Relaxed surfaces of BaHg2As2O8 (P-1)

Miller indices refer to the conventional cell with roughly a = 5.6 Å, b = 5.5 Å, c = 7.6 Å, alpha = 105.5°, beta = 91.7°, gamma = 123.7°. A slab's termination, or an adsorbate's site, needn't be the most stable one. Unless it was free, the lattice is the bulk crystal's, which may come from another functional.

A (001) slab (4 As, 2 Ba, 4 Hg and 16 O atoms), relaxed in r2SCAN:
26
Lattice="5.2676 0 0 -2.7251 4.9173 0 0 0 28.6871" pbc="T T F"
Hg 0.242 0.447 8.297
O 3.32 0.696 8.408
O -1.522 3.454 8.391
O 1.177 2.425 8.533
As 2.791 2.19 9.028
O 2.896 2.178 10.7
Ba 0.149 3.894 10.711
O 0.253 0.296 10.839
As 0.281 0.564 12.487
O -0.246 2.128 12.884
O 1.877 0.342 13.04
O 1.806 4.282 13.186
Hg 2.912 2.372 13.559
Hg 0.292 4.271 15.128
O 1.398 2.361 15.501
O 4.052 1.384 15.648
O -1.817 4.515 15.803
As 0.381 1.161 16.2
O 0.409 1.429 17.848
Ba 3.055 2.749 17.977
O 0.309 4.465 17.987
As 0.413 4.453 19.659
O 2.028 4.218 20.154
O 2.61 1.029 20.279
O -0.541 3.189 20.296
Hg 0.419 1.279 20.39

A (1-11) slab (6 As, 3 Ba, 6 Hg and 24 O atoms), relaxed in r2SCAN:
39
Lattice="5.2676 0 0 -0.1597 8.1403 0 0 0 28.034" pbc="T T F"
O 1.081 5.613 7.798
O 0.823 2.876 8.323
Hg 2.883 6.52 8.289
As 0.476 4.402 8.849
O 4.228 8.02 8.901
O 4.094 4.606 9.141
Ba 2.87 2.157 9.794
O 1.551 7.748 9.984
As -0.074 8.036 10.323
O 1.279 4.561 10.414
O 5.238 1.413 11.004
Hg 2.627 6.16 11.378
O 4.674 6.847 11.451
O 3.208 3.443 12.218
Hg 0.035 4.122 12.256
O 2.72 0.76 12.71
O 1.447 5.816 13.276
As 2.658 2.293 13.359
O 1.056 2.664 13.791
Ba 0 0 14.017
O 4.052 5.476 14.243
As 2.45 5.848 14.675
O 3.661 2.324 14.758
O 2.388 7.38 15.324
Hg 5.072 4.018 15.778
O 1.9 4.697 15.816
O 0.433 1.293 16.583
Hg 2.481 1.98 16.656
O -0.13 6.727 17.03
O 3.829 3.579 17.62
As 5.182 0.104 17.71
O 3.556 0.392 18.05
Ba 2.238 5.984 18.24
O 1.014 3.535 18.893
O 0.88 0.12 19.133
As 4.632 3.738 19.185
Hg 2.225 1.621 19.745
O 4.285 5.265 19.711
O 4.026 2.528 20.236

A (011) slab (8 As, 4 Ba, 8 Hg and 32 O atoms), relaxed in r2SCAN with the first 22 atoms held:
52
Lattice="5.6219 0 0 2.7779 10.1666 0 0 0 28.4576" pbc="T T F"
O 4.817 8.146 11.895
O 2.87 4.146 12.214
As 6.424 8.284 12.441
Ba 0.74 0.368 12.604
Hg 6.293 4.454 12.571
Hg 3.586 6.449 12.637
As 3.455 2.618 12.767
O 7.009 6.756 12.994
O 5.062 2.756 13.313
O 6.533 9.365 13.704
O 2.475 2.086 14.058
O 4.851 5.55 14.399
O 3.571 8.438 14.754
O 2.264 4.88 15.145
O 0.316 0.88 15.464
As 3.871 5.018 15.691
Hg 3.74 1.187 15.821
Hg 1.033 3.183 15.887
Ba 6.586 7.268 15.854
As 3.68 9.519 16.016
O 4.456 3.49 16.243
O 5.287 9.657 16.562
O 4.955 0.783 8.226
O 2.081 1.564 8.171
O 5.744 4.688 8.223
O 5.623 7.429 8.855
As 0.786 1.075 9.083
Hg 6.32 9.606 9.087
Ba 3.671 3.346 9.316
As 6.142 5.862 9.311
O 2.242 5.889 9.562
Hg 3.343 7.692 9.578
O 4.115 9.696 9.728
O 6.036 2.075 10.374
O 5.308 5.448 10.762
O 7.41 8.808 11.169
O 3.277 1.554 11.501
O 4.048 6.082 16.957
O 2.693 8.995 17.289
O 2.018 2.188 17.696
O 6.912 5.561 18.083
O 5.988 8.107 18.729
O 5.083 1.747 18.896
Hg 6.761 10.111 18.88
As 1.184 1.774 19.147
Ba 3.654 4.29 19.141
As 6.54 6.561 19.374
Hg 3.783 8.196 19.371
O 1.703 0.207 19.603
O 1.582 2.948 20.234
O 2.37 6.853 20.232
O 5.245 6.073 20.287

A (10-1) slab (8 As, 4 Ba, 8 Hg and 32 O atoms), relaxed in r2SCAN with the first 20 atoms held:
52
Lattice="5.5357 0 0 0.38 7.7927 0 0 0 32.7171" pbc="T T F"
As 5.643 7.432 13.402
O 0.706 4.009 13.736
O 1.657 6.93 13.973
Ba 2.419 1.832 14.206
O 3.562 4.527 14.439
O 4.513 7.448 14.676
As 5.112 4.025 15.01
O 4.948 2.508 15.679
Hg 2.371 5.683 15.956
O 5.64 5.121 16.206
O 1.618 0.375 16.511
Hg 5.267 7.606 16.762
O 2.31 2.988 17.038
As 2.146 1.472 17.707
O 3.125 5.841 18.041
O 3.697 0.969 18.278
Ba 4.839 3.664 18.511
O 0.445 6.359 18.744
O 1.017 1.488 18.981
As 1.995 5.857 19.316
O 2.691 4.909 7.603
O 4.254 7.136 8.281
Hg 0.855 4.58 8.401
As 3.506 5.788 8.844
O 4.722 4.771 9.534
O 3.916 2.159 9.574
Ba 0.064 0.277 10.069
O 1.239 2.796 10.134
O 2.36 6.005 10.093
As 2.777 2.296 10.753
O 2.504 0.856 11.574
Hg 5.477 3.709 11.69
O 3.208 3.488 11.936
O 5.144 6.366 12.16
Hg 2.84 5.834 12.377
O 5.399 1.177 12.761
O 1.86 4.32 19.956
Hg 4.798 7.455 20.34
O 2.494 6.923 20.557
O 4.05 2.009 20.781
Hg 1.782 1.787 21.027
O 4.754 4.64 21.143
As 4.481 3.2 21.965
O 0.484 2.7 22.584
Ba 1.659 5.22 22.648
O 5.278 7.284 22.624
O 3.342 3.338 23.143
O 2.536 0.725 23.183
As 4.132 7.501 23.873
Hg 0.868 0.916 24.316
O 3.384 6.153 24.436
O 4.567 0.587 25.114
